Relaxed point defects in ZrN2Zn2O (P63mc)

Each is one defect in a periodic cell, named by the atoms that it adds and removes. Nearby atoms may have rearranged, and its site needn't be the most stable one. Unless it was free, the lattice is the bulk crystal's, which may come from another functional.

N in place of one Zn atom (N37O18Zn35Zr18, charge +1), loosely relaxed in r2SCAN:
108
Lattice="9.7971 0 0 4.8986 8.4846 0 0 0 15.8045" pbc="T T T"
Zr 1.755 2.719 0.079
Zr 8.066 2.712 0.077
Zr 6.547 5.648 0.087
Zr 3.286 5.65 0.087
Zr 9.809 5.715 0.079
Zr 11.455 8.447 0.082
Zr 8.157 8.454 0.077
N 9.801 1.896 0.922
N 8.194 4.645 0.935
N 11.411 4.646 0.94
N 3.302 1.864 1.04
N 6.508 1.865 1.039
N 4.903 4.663 0.984
N 6.52 7.505 1.006
N 9.801 7.454 1.047
N 13.082 7.506 1.008
Zn 9.804 1.886 2.925
Zn 8.176 4.697 2.94
Zn 11.428 4.698 2.942
Zn 3.28 1.889 3.031
Zn 6.534 1.886 3.032
Zn 4.903 4.713 2.971
Zn 6.528 7.537 2.983
Zn 9.799 7.514 3.032
Zn 13.076 7.537 2.984
O 1.627 0.944 3.648
O 8.184 0.943 3.65
O 9.801 3.759 3.638
O 4.905 0.923 3.666
O 3.267 3.778 3.653
O 6.539 3.778 3.651
O 4.903 6.59 3.662
O 8.156 6.573 3.654
O 11.444 6.574 3.654
Zn 1.628 0.947 5.583
Zn 4.902 0.942 5.597
Zn 8.179 0.946 5.584
Zn 3.267 3.785 5.584
Zn 6.538 3.785 5.583
Zn 9.8 3.773 5.571
Zn 4.902 6.606 5.59
Zn 8.16 6.599 5.585
Zn 11.442 6.599 5.584
N 3.273 1.897 6.508
N 6.543 1.896 6.508
N 9.807 1.896 6.518
N 4.908 4.726 6.517
N 8.172 4.723 6.51
N 11.441 4.723 6.511
N 6.537 7.554 6.517
N 9.807 7.55 6.505
N 13.075 7.554 6.518
Zr 4.878 2.811 7.905
Zr 8.146 2.812 7.911
Zr 11.406 2.812 7.911
Zr 6.508 5.641 7.916
Zr 9.776 5.645 7.895
Zr 13.043 5.642 7.916
Zr 8.14 8.473 7.914
Zr 11.414 8.472 7.916
Zr 14.674 8.469 7.932
N 9.794 3.784 8.848
N 1.634 0.941 8.876
N 4.896 0.944 8.872
N 8.156 0.943 8.878
N 3.266 3.767 8.865
N 6.526 3.767 8.864
N 4.896 6.593 8.888
N 8.162 6.601 8.859
N 11.425 6.6 8.86
Zn 4.889 0.936 10.837
Zn 3.277 3.736 10.818
Zn 6.506 3.735 10.815
Zn 9.795 3.8 10.813
Zn 8.151 6.647 10.808
Zn 11.428 6.644 10.81
Zn 1.568 0.984 10.864
Zn 8.211 0.992 10.867
Zn 4.89 6.601 10.855
O 9.792 1.972 11.459
O 8.131 4.744 11.516
O 11.457 4.746 11.518
O 3.26 1.872 11.565
O 6.52 1.873 11.569
O 4.894 4.704 11.572
O 9.791 7.538 11.57
O 6.524 7.553 11.574
O 13.057 7.557 11.575
Zn 7.768 4.929 13.345
Zn 11.819 4.927 13.349
Zn 3.25 1.799 13.474
Zn 6.547 1.796 13.476
Zn 4.895 4.702 13.486
Zn 9.797 7.534 13.487
Zn 6.493 7.609 13.482
Zn 13.093 7.611 13.485
N 9.797 2.53 13.629
N 9.83 3.636 13.963
N 3.245 3.716 14.422
N 6.543 3.717 14.421
N 4.889 6.564 14.434
N 4.891 0.9 14.47
N 8.173 6.541 14.457
N 11.409 6.542 14.452
N 1.75 0.85 14.569
N 8.042 0.854 14.576
Zr 0.02 0.016 15.758
Zr 4.913 2.806 15.784

N in place of one Zn atom (N37O18Zn35Zr18, charge +3), loosely relaxed in r2SCAN:
108
Lattice="9.7971 0 0 4.8986 8.4846 0 0 0 15.8045" pbc="T T T"
Zr 3.275 0.007 0.065
Zr 6.549 0.015 0.065
Zr 4.888 2.828 0.064
Zr 6.55 5.681 0.126
Zr 9.801 5.668 0.065
Zr 13.055 5.658 0.064
N 3.243 1.902 0.989
N 6.572 1.912 0.987
N 4.887 4.709 1.006
N 8.159 4.661 0.979
N 11.433 4.689 0.988
N 9.805 7.547 1.001
N 6.485 7.574 0.981
N 13.104 7.568 0.988
N 9.828 1.901 1.457
N 9.572 1.735 2.607
Zn 6.22 2.076 2.873
Zn 13.07 7.183 2.874
Zn 3.172 1.897 2.987
Zn 11.389 4.64 2.988
Zn 4.893 4.714 2.999
Zn 8.188 4.719 2.978
Zn 9.783 7.54 2.991
Zn 6.544 7.56 2.978
O 8.722 1.26 3.34
O 1.64 0.911 3.649
O 8.157 6.6 3.65
O 4.876 0.949 3.65
O 3.27 3.778 3.652
O 6.536 3.795 3.663
O 9.775 3.812 3.654
O 4.92 6.596 3.664
O 11.422 6.59 3.651
Zn 4.897 0.943 5.594
Zn 1.608 0.952 5.562
Zn 3.267 3.774 5.588
Zn 6.542 3.782 5.605
Zn 9.792 3.751 5.562
Zn 4.91 6.607 5.607
Zn 8.158 6.597 5.586
Zn 11.429 6.602 5.595
Zn 8.198 0.968 5.723
N 3.27 1.896 6.514
N 6.558 1.888 6.469
N 9.807 1.898 6.521
N 4.905 4.723 6.521
N 8.17 4.719 6.528
N 11.439 4.72 6.515
N 6.535 7.554 6.525
N 9.804 7.55 6.512
N 13.074 7.574 6.47
Zr 4.865 2.815 7.915
Zr 11.406 2.808 7.904
Zr 6.513 5.637 7.929
Zr 9.769 5.635 7.902
Zr 13.038 5.623 7.917
Zr 8.139 8.46 7.904
Zr 11.393 8.459 7.945
Zr 8.152 2.83 7.964
Zr 4.899 8.464 7.962
N 1.635 0.944 8.882
N 4.892 0.945 8.873
N 8.154 0.936 8.881
N 3.264 3.768 8.882
N 6.518 3.762 8.892
N 9.799 3.771 8.883
N 4.886 6.591 8.89
N 8.162 6.597 8.873
N 11.429 6.593 8.873
Zn 1.622 0.936 10.837
Zn 4.879 0.928 10.831
Zn 8.149 0.933 10.839
Zn 3.252 3.762 10.845
Zn 9.787 3.764 10.837
Zn 8.161 6.596 10.824
Zn 11.408 6.589 10.831
Zn 6.512 3.761 10.854
Zn 4.881 6.586 10.852
O 3.255 1.877 11.575
O 6.516 1.874 11.569
O 9.785 1.878 11.552
O 4.886 4.706 11.602
O 8.154 4.71 11.566
O 11.418 4.707 11.575
O 6.523 7.534 11.566
O 9.787 7.535 11.581
O 13.045 7.534 11.567
Zn 9.8 1.887 13.442
Zn 3.283 1.832 13.467
Zn 6.481 1.823 13.455
Zn 4.897 4.712 13.496
Zn 8.18 4.789 13.453
Zn 11.391 4.756 13.466
Zn 6.605 7.519 13.453
Zn 9.793 7.54 13.488
Zn 12.98 7.53 13.453
N 4.89 0.939 14.47
N 8.173 0.945 14.473
N 1.596 0.956 14.48
N 9.792 3.728 14.478
N 3.248 3.759 14.475
N 6.536 3.76 14.47
N 4.89 6.606 14.464
N 8.157 6.594 14.47
N 11.422 6.591 14.471
Zr 8.061 2.911 15.641
Zr 4.916 8.35 15.637
Zr 1.752 2.902 15.725

N in place of one Zn atom (N37O18Zn35Zr18, charge -1), loosely relaxed in r2SCAN:
108
Lattice="9.7971 0 0 4.8986 8.4846 0 0 0 15.8045" pbc="T T T"
Zr 6.554 0.009 0.022
Zr 4.942 2.831 0.045
Zr 9.824 5.667 0.02
Zr 3.302 0.01 0.064
Zr 8.19 2.838 0.1
Zr 3.285 5.672 0.078
Zr 6.578 5.662 0.053
N 6.512 1.847 0.98
N 3.28 1.891 0.963
N 4.906 4.717 0.988
N 11.439 4.673 0.966
N 8.194 4.752 0.977
N 6.537 7.539 0.963
N 9.815 7.534 0.985
N 13.109 7.567 0.967
N 9.919 1.825 1.232
N 9.14 2.269 2.053
Zn 3.214 1.888 2.96
Zn 6.534 1.872 2.978
Zn 4.915 4.717 2.974
Zn 8.185 4.726 2.978
Zn 11.439 4.7 2.963
Zn 9.801 7.544 2.992
Zn 13.081 7.55 2.964
Zn 6.513 7.609 2.962
O 4.869 0.956 3.648
O 8.14 6.626 3.647
O 11.447 6.594 3.637
O 7.903 0.776 3.741
O 1.785 0.87 3.711
O 3.291 3.783 3.659
O 6.535 3.773 3.653
O 9.818 4.094 3.746
O 4.909 6.588 3.657
Zn 4.9 0.946 5.56
Zn 1.618 0.954 5.558
Zn 8.205 0.955 5.563
Zn 9.808 3.728 5.563
Zn 3.272 3.766 5.581
Zn 6.543 3.766 5.578
Zn 4.906 6.6 5.579
Zn 8.164 6.596 5.559
Zn 11.44 6.592 5.554
N 4.912 4.714 6.534
N 9.809 7.543 6.52
N 3.281 1.895 6.557
N 6.537 1.894 6.551
N 9.805 1.886 6.55
N 8.164 4.716 6.551
N 11.454 4.715 6.557
N 6.537 7.535 6.554
N 13.079 7.531 6.553
Zr 1.617 2.801 7.925
Zr 4.884 2.796 7.93
Zr 8.138 2.8 7.924
Zr 6.515 5.628 7.93
Zr 9.773 5.622 7.904
Zr 13.042 5.634 7.928
Zr 8.138 8.456 7.909
Zr 11.415 8.458 7.902
Zr 14.673 8.45 7.923
N 1.633 0.927 8.892
N 4.898 0.923 8.886
N 8.159 0.929 8.892
N 3.266 3.759 8.901
N 6.529 3.76 8.904
N 9.794 3.761 8.89
N 4.9 6.586 8.903
N 8.167 6.589 8.888
N 11.422 6.59 8.883
Zn 4.885 0.927 10.846
Zn 8.152 6.583 10.848
Zn 11.41 6.585 10.84
Zn 1.612 0.931 10.852
Zn 8.143 0.929 10.852
Zn 3.255 3.761 10.859
Zn 6.514 3.759 10.863
Zn 9.776 3.756 10.851
Zn 4.883 6.585 10.861
O 3.252 1.872 11.567
O 6.515 1.873 11.574
O 9.78 1.872 11.573
O 4.886 4.706 11.598
O 8.15 4.703 11.575
O 11.416 4.701 11.563
O 6.522 7.531 11.571
O 9.786 7.529 11.567
O 13.046 7.527 11.566
Zn 3.29 1.847 13.479
Zn 6.537 1.885 13.498
Zn 9.754 1.904 13.494
Zn 4.904 4.711 13.517
Zn 8.165 4.697 13.5
Zn 11.414 4.738 13.476
Zn 6.572 7.532 13.483
Zn 9.795 7.537 13.488
Zn 13.03 7.531 13.479
N 1.616 0.946 14.436
N 4.893 0.929 14.421
N 8.152 0.929 14.435
N 3.246 3.759 14.433
N 9.796 3.767 14.429
N 4.889 6.616 14.441
N 8.161 6.59 14.427
N 11.433 6.584 14.425
N 6.53 3.756 14.455
Zr 1.724 2.863 15.725
Zr 4.937 8.428 15.728

N in place of one Zn atom (N37O18Zn35Zr18, charge -3), loosely relaxed in r2SCAN:
108
Lattice="9.7971 0 0 4.8986 8.4846 0 0 0 15.8045" pbc="T T T"
Zr 6.548 0.056 0.027
Zr 6.552 5.699 0.008
Zr 9.808 5.691 0.025
Zr 13.079 5.701 0.033
Zr 3.273 0.052 0.1
Zr 11.387 2.833 0.14
Zr 9.816 0.106 0.169
N 6.501 1.903 0.936
N 8.158 4.762 0.933
N 3.411 1.897 0.994
N 4.891 4.744 0.966
N 11.432 4.753 0.987
N 6.607 7.461 0.994
N 9.815 7.555 0.983
N 13.053 7.56 0.993
N 9.544 2.077 1.074
N 10.615 1.476 1.6
Zn 3.244 1.843 2.945
Zn 6.617 1.863 2.904
Zn 8.243 4.639 2.903
Zn 4.921 4.695 2.935
Zn 11.427 4.678 2.961
Zn 9.808 7.543 2.976
Zn 6.575 7.552 2.953
Zn 13.095 7.569 2.967
O 4.98 0.95 3.648
O 8.214 6.515 3.648
O 8.021 0.835 3.726
O 3.297 3.758 3.67
O 6.547 3.766 3.651
O 9.831 3.942 3.728
O 4.925 6.576 3.67
O 11.46 6.583 3.664
O 2.161 0.626 3.936
Zn 4.844 0.953 5.538
Zn 8.134 6.634 5.538
Zn 1.526 1.005 5.599
Zn 8.159 0.962 5.563
Zn 3.262 3.769 5.58
Zn 6.531 3.773 5.563
Zn 9.781 3.769 5.566
Zn 4.897 6.603 5.58
Zn 11.425 6.603 5.563
N 4.898 4.721 6.545
N 9.787 7.554 6.532
N 3.264 1.914 6.595
N 6.517 1.904 6.565
N 9.782 1.898 6.569
N 8.151 4.727 6.565
N 11.436 4.724 6.566
N 6.516 7.53 6.593
N 13.063 7.541 6.568
Zr 4.867 2.801 7.939
Zr 8.125 2.811 7.931
Zr 11.409 2.819 7.948
Zr 6.501 5.64 7.938
Zr 9.756 5.633 7.917
Zr 13.02 5.637 7.937
Zr 8.12 8.47 7.914
Zr 11.386 8.473 7.913
Zr 14.659 8.454 7.944
N 1.616 0.939 8.904
N 4.879 0.932 8.898
N 8.14 0.934 8.894
N 3.252 3.77 8.914
N 6.518 3.765 8.904
N 9.778 3.771 8.897
N 4.878 6.59 8.912
N 8.153 6.6 8.897
N 11.407 6.601 8.889
Zn 1.608 0.936 10.875
Zn 4.863 0.93 10.868
Zn 8.138 0.93 10.866
Zn 3.243 3.761 10.883
Zn 6.509 3.766 10.874
Zn 9.78 3.769 10.871
Zn 4.878 6.6 10.882
Zn 8.138 6.608 10.869
Zn 11.408 6.591 10.864
O 6.504 1.875 11.542
O 8.146 4.719 11.543
O 3.237 1.878 11.585
O 9.772 1.88 11.561
O 4.875 4.713 11.56
O 11.413 4.711 11.561
O 6.509 7.547 11.588
O 9.779 7.535 11.557
O 13.039 7.535 11.559
Zn 3.225 1.901 13.533
Zn 6.498 1.893 13.479
Zn 9.782 1.895 13.509
Zn 4.879 4.736 13.498
Zn 8.151 4.746 13.481
Zn 11.424 4.71 13.512
Zn 6.496 7.578 13.539
Zn 9.776 7.556 13.503
Zn 13.064 7.555 13.511
N 6.505 3.78 14.337
N 4.873 0.941 14.396
N 8.13 0.94 14.388
N 3.242 3.779 14.427
N 9.787 3.799 14.372
N 4.872 6.616 14.418
N 8.146 6.617 14.391
N 11.414 6.605 14.411
N 1.588 0.966 14.471
Zr 8.165 2.865 15.741
Zr 4.9 2.872 15.793

N in place of one Zn atom (N37O18Zn35Zr18, charge -5), loosely relaxed in r2SCAN:
108
Lattice="9.7971 0 0 4.8986 8.4846 0 0 0 15.8045" pbc="T T T"
Zr 3.336 0.036 0.035
Zr 6.637 5.66 0.008
N 10.087 1.779 0.891
N 3.326 1.906 0.934
N 11.487 4.714 0.896
N 9.854 7.56 0.921
N 13.123 7.555 0.937
N 6.437 1.817 1.048
Zr 8.331 2.816 1.049
N 4.937 4.743 0.953
N 8.241 4.938 1.048
N 6.59 7.556 0.955
Zn 11.379 4.725 2.819
Zn 3.165 1.95 2.903
N 8.485 2.743 2.949
Zn 4.793 4.845 2.918
Zn 9.782 7.625 2.907
Zn 12.991 7.574 2.909
Zn 6.454 7.712 2.929
Zn 6.569 1.979 3.132
Zn 8.215 4.741 3.186
O 11.373 6.594 3.495
O 4.736 0.999 3.638
O 3.209 3.828 3.647
O 4.858 6.717 3.679
O 8.079 6.728 3.672
O 1.557 1.091 3.754
O 6.266 3.961 3.772
O 7.479 0.492 4.005
O 10.029 4.474 4.193
Zn 9.828 2.506 4.304
Zn 10.893 5.978 5.252
Zn 4.972 0.857 5.53
Zn 1.748 0.829 5.639
Zn 3.269 3.781 5.57
Zn 6.5 3.815 5.628
Zn 8.105 6.546 5.589
Zn 4.849 6.599 5.608
Zn 8.195 0.813 5.654
N 9.817 1.818 6.457
N 3.313 1.866 6.533
N 9.801 7.474 6.49
N 6.52 1.887 6.554
N 4.878 4.726 6.582
N 8.064 4.751 6.645
N 6.536 7.51 6.579
N 11.532 4.71 6.671
N 13.145 7.527 6.705
Zr 8.144 2.825 7.79
Zr 11.397 2.833 7.807
Zr 4.877 2.78 7.935
Zr 9.775 5.587 7.852
Zr 13.043 5.646 7.946
Zr 11.458 8.41 7.863
Zr 6.525 5.618 7.996
Zr 4.875 8.445 8.004
Zr 8.153 8.448 7.967
N 9.791 3.726 8.844
N 4.916 0.9 8.886
N 1.666 0.95 8.893
N 8.152 0.961 8.884
N 3.258 3.72 8.886
N 6.539 3.725 8.903
N 8.188 6.582 8.921
N 11.391 6.589 8.892
N 4.913 6.592 8.967
Zn 8.174 0.955 10.841
Zn 3.293 3.747 10.831
Zn 9.812 3.753 10.807
Zn 11.444 6.595 10.837
Zn 1.641 0.949 10.859
Zn 4.944 0.932 10.851
Zn 6.567 3.748 10.861
Zn 4.926 6.587 10.908
Zn 8.197 6.571 10.878
O 3.3 1.868 11.539
O 4.921 4.692 11.542
O 11.454 4.702 11.508
O 13.074 7.541 11.539
O 6.557 1.88 11.599
O 9.808 1.889 11.575
O 8.197 4.688 11.585
O 6.569 7.538 11.555
O 9.823 7.536 11.561
Zn 11.488 4.726 13.44
Zn 3.338 1.883 13.469
Zn 9.729 1.958 13.545
Zn 4.944 4.723 13.474
Zn 6.591 7.536 13.485
Zn 13.1 7.548 13.469
Zn 9.841 7.557 13.493
Zn 6.682 1.962 13.564
Zn 8.207 4.591 13.558
N 1.699 0.93 14.332
N 3.325 3.78 14.348
N 4.93 6.59 14.349
N 8.202 0.881 14.385
N 4.952 0.951 14.391
N 6.516 3.816 14.405
N 9.901 3.819 14.366
N 8.204 6.589 14.383
N 11.478 6.602 14.363
Zr 1.687 2.837 15.71
Zr 0.081 0.047 15.751
Zr 6.612 0.06 15.787
Zr 5.003 2.859 15.796
Zr 3.338 5.695 15.768
Zr 9.849 5.663 15.756

N in place of one Zn atom (N37O18Zn35Zr18, charge +2, atomic moments summing to 0.8 μB), loosely relaxed in r2SCAN:
108
Lattice="9.7971 0 0 4.8986 8.4846 0 0 0 15.8045" pbc="T T T"
Zr 11.401 8.473 0.043
Zr 4.862 2.811 0.064
Zr 13.023 5.642 0.064
Zr 6.516 5.655 0.108
Zr 9.771 5.651 0.066
Zr 8.141 8.474 0.067
N 3.213 1.88 0.998
N 6.518 1.878 0.966
N 8.125 4.65 0.976
N 4.856 4.692 1
N 11.397 4.676 0.999
N 6.453 7.545 0.977
N 9.765 7.525 1.002
N 13.048 7.537 0.968
N 9.654 1.808 1.372
N 9.523 1.729 2.602
Zn 6.384 2.046 2.887
Zn 13.124 7.332 2.888
Zn 3.242 1.899 3.001
Zn 4.916 4.725 2.991
Zn 8.202 4.74 2.968
Zn 11.428 4.684 3.001
Zn 6.572 7.564 2.969
Zn 9.818 7.556 2.996
O 8.539 1.162 3.246
O 4.969 0.968 3.649
O 11.484 6.646 3.65
O 1.802 0.848 3.701
O 3.298 3.79 3.657
O 6.558 3.806 3.662
O 9.797 3.962 3.701
O 4.941 6.607 3.662
O 8.189 6.615 3.65
Zn 1.65 0.966 5.571
Zn 4.931 0.962 5.585
Zn 8.255 0.997 5.634
Zn 3.295 3.791 5.585
Zn 6.576 3.808 5.6
Zn 9.823 3.776 5.572
Zn 4.948 6.626 5.6
Zn 8.187 6.615 5.577
Zn 11.46 6.621 5.585
N 3.309 1.916 6.53
N 6.603 1.906 6.464
N 9.842 1.916 6.517
N 4.934 4.741 6.523
N 8.197 4.744 6.549
N 11.474 4.744 6.528
N 6.569 7.563 6.549
N 9.83 7.567 6.515
N 13.11 7.602 6.466
Zr 1.637 2.825 7.903
Zr 4.89 2.828 7.915
Zr 8.173 2.841 7.949
Zr 3.265 5.635 7.919
Zr 6.542 5.657 7.934
Zr 9.803 5.653 7.91
Zr 4.92 8.478 7.947
Zr 8.168 8.481 7.91
Zr 11.429 8.479 7.923
N 1.659 0.962 8.882
N 4.929 0.96 8.872
N 8.182 0.952 8.879
N 3.294 3.784 8.887
N 6.549 3.774 8.889
N 9.826 3.783 8.882
N 4.909 6.611 8.888
N 8.193 6.615 8.885
N 11.461 6.617 8.873
Zn 1.606 0.928 10.84
Zn 4.869 0.923 10.833
Zn 8.136 0.926 10.839
Zn 9.772 3.755 10.84
Zn 8.144 6.587 10.839
Zn 11.399 6.583 10.834
Zn 3.237 3.753 10.85
Zn 6.502 3.752 10.851
Zn 4.869 6.582 10.85
O 3.24 1.868 11.577
O 6.504 1.867 11.568
O 9.773 1.872 11.558
O 4.873 4.699 11.594
O 8.142 4.7 11.572
O 11.403 4.7 11.576
O 6.509 7.529 11.573
O 9.776 7.529 11.573
O 13.035 7.527 11.568
Zn 3.232 1.829 13.478
Zn 6.447 1.817 13.462
Zn 9.763 1.866 13.456
Zn 4.853 4.689 13.495
Zn 11.362 4.714 13.477
Zn 8.139 4.751 13.467
Zn 6.55 7.503 13.468
Zn 9.75 7.516 13.483
Zn 12.959 7.504 13.462
N 1.557 0.936 14.488
N 4.843 0.915 14.459
N 8.127 0.921 14.45
N 3.202 3.734 14.479
N 6.494 3.74 14.455
N 9.753 3.707 14.485
N 4.852 6.583 14.457
N 8.12 6.573 14.464
N 11.378 6.563 14.457
Zr 8.031 2.881 15.675
Zr 4.871 8.349 15.676
Zr 1.695 2.872 15.784

N in place of one Zn atom (N37O18Zn35Zr18, charge -2, atomic moments summing to 0.7 μB), loosely relaxed in r2SCAN:
108
Lattice="9.7971 0 0 4.8986 8.4846 0 0 0 15.8045" pbc="T T T"
Zr 6.537 0.053 0.039
Zr 4.898 2.866 0.01
Zr 6.542 5.689 0.025
Zr 9.795 5.689 0.035
Zr 13.069 5.693 0.036
Zr 3.281 0.034 0.082
Zr 9.788 0.033 0.148
Zr 11.419 2.871 0.134
N 6.512 1.914 0.941
N 8.144 4.731 0.938
N 3.372 1.892 0.985
N 9.551 2.057 1.04
N 4.882 4.738 0.973
N 11.424 4.743 0.997
N 6.584 7.474 0.986
N 9.807 7.549 0.993
N 13.049 7.556 1.002
N 10.548 1.487 1.613
Zn 6.613 1.883 2.923
Zn 4.922 4.716 2.95
Zn 8.223 4.664 2.922
Zn 3.28 1.865 2.958
Zn 11.427 4.684 2.987
Zn 9.816 7.548 2.994
Zn 6.571 7.555 2.961
Zn 13.094 7.577 2.994
O 8.029 0.857 3.714
O 4.969 0.956 3.654
O 3.302 3.771 3.665
O 6.542 3.778 3.651
O 9.818 3.954 3.716
O 8.203 6.549 3.651
O 4.926 6.589 3.668
O 11.463 6.59 3.661
O 2.033 0.722 3.837
Zn 1.573 0.987 5.592
Zn 4.885 0.956 5.556
Zn 8.174 0.964 5.559
Zn 3.269 3.771 5.581
Zn 6.535 3.774 5.569
Zn 9.79 3.754 5.557
Zn 4.904 6.607 5.583
Zn 8.155 6.608 5.554
Zn 11.433 6.6 5.568
N 4.904 4.723 6.54
N 9.8 7.553 6.527
N 3.278 1.909 6.575
N 6.532 1.904 6.563
N 9.798 1.898 6.56
N 8.16 4.723 6.56
N 11.443 4.722 6.557
N 6.532 7.535 6.575
N 13.071 7.543 6.562
Zr 4.872 2.805 7.936
Zr 8.137 2.811 7.927
Zr 11.413 2.817 7.936
Zr 6.509 5.637 7.934
Zr 9.769 5.635 7.913
Zr 13.027 5.636 7.935
Zr 8.136 8.468 7.911
Zr 11.396 8.467 7.914
Zr 14.668 8.462 7.931
N 1.628 0.938 8.898
N 4.888 0.936 8.897
N 8.149 0.935 8.893
N 3.259 3.768 8.91
N 6.525 3.765 8.902
N 9.79 3.773 8.895
N 4.888 6.594 8.904
N 8.16 6.599 8.893
N 11.417 6.599 8.892
Zn 1.611 0.931 10.863
Zn 4.862 0.927 10.863
Zn 8.142 0.928 10.861
Zn 3.243 3.757 10.874
Zn 6.505 3.761 10.866
Zn 9.78 3.76 10.864
Zn 4.881 6.594 10.87
Zn 8.139 6.603 10.859
Zn 11.408 6.586 10.86
O 6.504 1.872 11.548
O 8.144 4.713 11.547
O 3.237 1.875 11.595
O 9.778 1.874 11.569
O 4.874 4.711 11.577
O 11.413 4.706 11.567
O 6.51 7.542 11.594
O 9.779 7.532 11.565
O 13.042 7.531 11.564
Zn 3.216 1.893 13.531
Zn 6.478 1.872 13.47
Zn 9.799 1.879 13.506
Zn 4.874 4.732 13.505
Zn 11.412 4.713 13.505
Zn 8.155 4.761 13.468
Zn 9.781 7.548 13.499
Zn 6.498 7.574 13.533
Zn 13.047 7.556 13.502
N 4.868 0.937 14.412
N 8.13 0.937 14.4
N 6.505 3.774 14.355
N 9.784 3.786 14.385
N 4.864 6.625 14.446
N 8.143 6.611 14.408
N 11.409 6.599 14.427
N 1.585 0.959 14.501
N 3.227 3.773 14.455
Zr 8.128 2.882 15.688

N in place of one Zn atom (N37O18Zn35Zr18, charge -4, atomic moments summing to 0.8 μB), loosely relaxed in r2SCAN:
108
Lattice="9.7971 0 0 4.8986 8.4846 0 0 0 15.8045" pbc="T T T"
Zr 3.348 0.025 0.044
Zr 6.642 5.653 0.02
N 10.082 1.774 0.9
N 3.34 1.894 0.947
Zr 8.324 2.796 0.878
N 11.502 4.71 0.907
N 9.862 7.546 0.942
N 13.131 7.539 0.933
N 4.948 4.729 0.959
N 6.6 7.539 0.966
N 6.467 1.815 1.056
N 8.254 4.883 1.08
Zn 11.419 4.788 2.829
Zn 3.171 1.959 2.914
N 8.501 2.726 2.914
Zn 4.797 4.852 2.922
Zn 9.777 7.64 2.924
Zn 13.024 7.577 2.896
Zn 6.457 7.732 2.939
Zn 6.51 2.025 3.104
Zn 8.189 4.768 3.172
O 4.773 1.025 3.647
O 3.21 3.842 3.648
O 11.398 6.662 3.555
O 4.866 6.719 3.676
O 8.08 6.749 3.674
O 1.571 1.103 3.753
O 6.292 3.973 3.758
O 7.662 0.647 3.865
O 9.988 4.489 4.108
Zn 9.833 2.511 4.318
Zn 10.864 5.982 5.267
Zn 1.729 0.824 5.64
Zn 8.144 0.804 5.643
Zn 4.924 0.876 5.552
Zn 3.259 3.786 5.574
Zn 6.488 3.819 5.628
Zn 4.837 6.599 5.607
Zn 8.082 6.555 5.593
N 9.795 1.831 6.423
N 3.295 1.869 6.53
N 6.506 1.885 6.53
N 9.778 7.48 6.491
N 4.867 4.726 6.574
N 8.052 4.756 6.638
N 6.518 7.512 6.581
N 11.507 4.709 6.653
N 13.121 7.533 6.677
Zr 8.134 2.824 7.784
Zr 11.381 2.83 7.801
Zr 4.863 2.782 7.938
Zr 9.755 5.586 7.86
Zr 13.025 5.643 7.934
Zr 11.436 8.41 7.866
Zr 6.51 5.617 7.996
Zr 8.136 8.447 7.975
Zr 14.66 8.445 7.991
N 9.777 3.723 8.841
N 4.901 0.904 8.887
N 1.644 0.954 8.889
N 8.138 0.961 8.873
N 3.24 3.724 8.88
N 6.527 3.722 8.9
N 8.171 6.581 8.927
N 11.381 6.588 8.892
N 4.889 6.597 8.958
Zn 8.173 0.949 10.831
Zn 3.291 3.747 10.829
Zn 9.815 3.746 10.805
Zn 11.446 6.589 10.84
Zn 1.641 0.943 10.857
Zn 4.942 0.928 10.854
Zn 6.569 3.743 10.859
Zn 4.924 6.585 10.902
Zn 8.198 6.562 10.883
O 3.299 1.867 11.543
O 4.925 4.688 11.55
O 11.452 4.696 11.529
O 6.559 1.874 11.604
O 9.807 1.882 11.58
O 8.199 4.679 11.595
O 6.568 7.532 11.561
O 9.823 7.53 11.568
O 13.075 7.541 11.553
Zn 3.342 1.868 13.469
Zn 9.748 1.945 13.542
Zn 4.965 4.708 13.477
Zn 11.494 4.712 13.458
Zn 6.601 7.523 13.487
Zn 9.843 7.548 13.494
Zn 13.11 7.545 13.478
Zn 6.684 1.948 13.56
Zn 8.221 4.585 13.559
N 1.709 0.918 14.348
N 4.961 0.939 14.406
N 8.212 0.893 14.424
N 3.339 3.765 14.362
N 6.546 3.795 14.439
N 9.895 3.797 14.411
N 4.943 6.576 14.364
N 8.213 6.571 14.409
N 11.481 6.595 14.379
Zr 1.706 2.823 15.729
Zr 0.101 0.032 15.758
Zr 6.618 0.034 15.795
Zr 5 2.85 15.796
Zr 3.354 5.682 15.773
Zr 9.876 5.657 15.774
